Relaxed crystal structures

MoS2 (P-3m1), relaxed in optB86b-vdW:
{"group": "P-3m1", "cell": {"a": 3.19, "c": 6.007}, "sites": [["Mo", "1a", 0, 0, 0], ["S", "2d", "1/3", "2/3", 0.2628]]}

TiTe2 (P-3m1), relaxed in optB86b-vdW:
{"group": "P-3m1", "cell": {"a": 3.745, "c": 6.541}, "sites": [["Ti", "1a", 0, 0, 0], ["Te", "2d", "1/3", "2/3", 0.2636]]}

SiTe2 (P-3m1), relaxed in optB86b-vdW:
{"group": "P-3m1", "cell": {"a": 3.789, "c": 6.666}, "sites": [["Si", "1a", 0, 0, 0], ["Te", "2d", "1/3", "2/3", 0.2466]]}

GeTe2 (P-3m1), relaxed in optB86b-vdW:
{"group": "P-3m1", "cell": {"a": 4.19, "c": 5.453}, "sites": [["Ge", "1a", 0, 0, 0], ["Te", "2d", "1/3", "2/3", 0.3001]]}
